Relaxed structures: Hf4BN3

In Hf4BN3, every N atom was replaced by C, O or P. Each began in the structure of Hf4BN3, and the atoms and the lattice relaxed within its symmetry.

Hf4BN3 (Pm-3m), relaxed in r2SCAN (VASP):
{"group": "Pm-3m", "cell": {"a": 4.581}, "sites": [["B", "1b", 0.5, 0.5, 0.5], ["Hf", "1a", 0, 0, 0], ["Hf", "3c", 0, 0.5, 0.5], ["N", "3d", 0, 0, 0.5]]}

Hf4BN3 (Pm-3m), relaxed in PBEsol (VASP):
{"group": "Pm-3m", "cell": {"a": 4.557}, "sites": [["B", "1b", 0.5, 0.5, 0.5], ["Hf", "1a", 0, 0, 0], ["Hf", "3c", 0, 0.5, 0.5], ["N", "3d", 0, 0, 0.5]]}

Hf4BN3 (Pm-3m), relaxed in vdW-DF3-opt1 (Quantum ESPRESSO):
{"group": "Pm-3m", "cell": {"a": 4.568}, "sites": [["B", "1b", 0.5, 0.5, 0.5], ["Hf", "1a", 0, 0, 0], ["Hf", "3c", 0, 0.5, 0.5], ["N", "3d", 0, 0, 0.5]]}

Hf4BN3 (Pm-3m), relaxed in revTPSS (VASP):
{"group": "Pm-3m", "cell": {"a": 4.575}, "sites": [["B", "1b", 0.5, 0.5, 0.5], ["Hf", "1a", 0, 0, 0], ["Hf", "3c", 0, 0.5, 0.5], ["N", "3d", 0, 0, 0.5]]}

Hf4BN3 (Pm-3m), relaxed in AM05 (SIESTA):
{"group": "Pm-3m", "cell": {"a": 4.563}, "sites": [["B", "1b", 0.5, 0.5, 0.5], ["Hf", "1a", 0, 0, 0], ["Hf", "3c", 0, 0.5, 0.5], ["N", "3d", 0, 0, 0.5]]}

Hf4BC3 (Pm-3m), relaxed in PBEsol (VASP):
{"group": "Pm-3m", "cell": {"a": 4.645}, "sites": [["B", "1b", 0.5, 0.5, 0.5], ["C", "3d", 0, 0, 0.5], ["Hf", "1a", 0, 0, 0], ["Hf", "3c", 0, 0.5, 0.5]]}

Hf4BC3 (Pm-3m), relaxed in revTPSS (VASP):
{"group": "Pm-3m", "cell": {"a": 4.66}, "sites": [["B", "1b", 0.5, 0.5, 0.5], ["C", "3d", 0, 0, 0.5], ["Hf", "1a", 0, 0, 0], ["Hf", "3c", 0, 0.5, 0.5]]}

Hf4BO3 (Pm-3m), unstable to distortion according to a learned potential, relaxed in PBEsol (VASP):
{"group": "Pm-3m", "cell": {"a": 4.561}, "sites": [["B", "1b", 0.5, 0.5, 0.5], ["Hf", "1a", 0, 0, 0], ["Hf", "3c", 0, 0.5, 0.5], ["O", "3d", 0, 0, 0.5]]}

Hf4BO3 (Pm-3m), unstable to distortion according to a learned potential, relaxed in revTPSS (VASP):
{"group": "Pm-3m", "cell": {"a": 4.58}, "sites": [["B", "1b", 0.5, 0.5, 0.5], ["Hf", "1a", 0, 0, 0], ["Hf", "3c", 0, 0.5, 0.5], ["O", "3d", 0, 0, 0.5]]}

Hf4BP3 (Pm-3m), relaxed in PBEsol (VASP):
{"group": "Pm-3m", "cell": {"a": 5.094}, "sites": [["B", "1b", 0.5, 0.5, 0.5], ["Hf", "1a", 0, 0, 0], ["Hf", "3c", 0, 0.5, 0.5], ["P", "3d", 0, 0, 0.5]]}

Hf4BP3 (Pm-3m), relaxed in vdW-DF3-opt1 (Quantum ESPRESSO):
{"group": "Pm-3m", "cell": {"a": 5.109}, "sites": [["B", "1b", 0.5, 0.5, 0.5], ["Hf", "1a", 0, 0, 0], ["Hf", "3c", 0, 0.5, 0.5], ["P", "3d", 0, 0, 0.5]]}

Hf4BP3 (Pm-3m), relaxed in revTPSS (VASP):
{"group": "Pm-3m", "cell": {"a": 5.108}, "sites": [["B", "1b", 0.5, 0.5, 0.5], ["Hf", "1a", 0, 0, 0], ["Hf", "3c", 0, 0.5, 0.5], ["P", "3d", 0, 0, 0.5]]}

Hf4BP3 (Pm-3m), relaxed in AM05 (SIESTA):
{"group": "Pm-3m", "cell": {"a": 5.09}, "sites": [["B", "1b", 0.5, 0.5, 0.5], ["Hf", "1a", 0, 0, 0], ["Hf", "3c", 0, 0.5, 0.5], ["P", "3d", 0, 0, 0.5]]}

Hf4BO3 (Pm-3m), held on the lattice of Hf4BN3, relaxed in r2SCAN (VASP):
{"group": "Pm-3m", "cell": {"a": 4.581}, "sites": [["B", "1b", 0.5, 0.5, 0.5], ["Hf", "1a", 0, 0, 0], ["Hf", "3c", 0, 0.5, 0.5], ["O", "3d", 0, 0, 0.5]]}

Hf4BO3 (Pm-3m), held on the lattice of Hf4BN3, relaxed in PBEsol (VASP):
{"group": "Pm-3m", "cell": {"a": 4.557}, "sites": [["B", "1b", 0.5, 0.5, 0.5], ["Hf", "1a", 0, 0, 0], ["Hf", "3c", 0, 0.5, 0.5], ["O", "3d", 0, 0, 0.5]]}

Hf4BO3 (Pm-3m), held on the lattice of Hf4BN3, relaxed in revTPSS (VASP):
{"group": "Pm-3m", "cell": {"a": 4.575}, "sites": [["B", "1b", 0.5, 0.5, 0.5], ["Hf", "1a", 0, 0, 0], ["Hf", "3c", 0, 0.5, 0.5], ["O", "3d", 0, 0, 0.5]]}
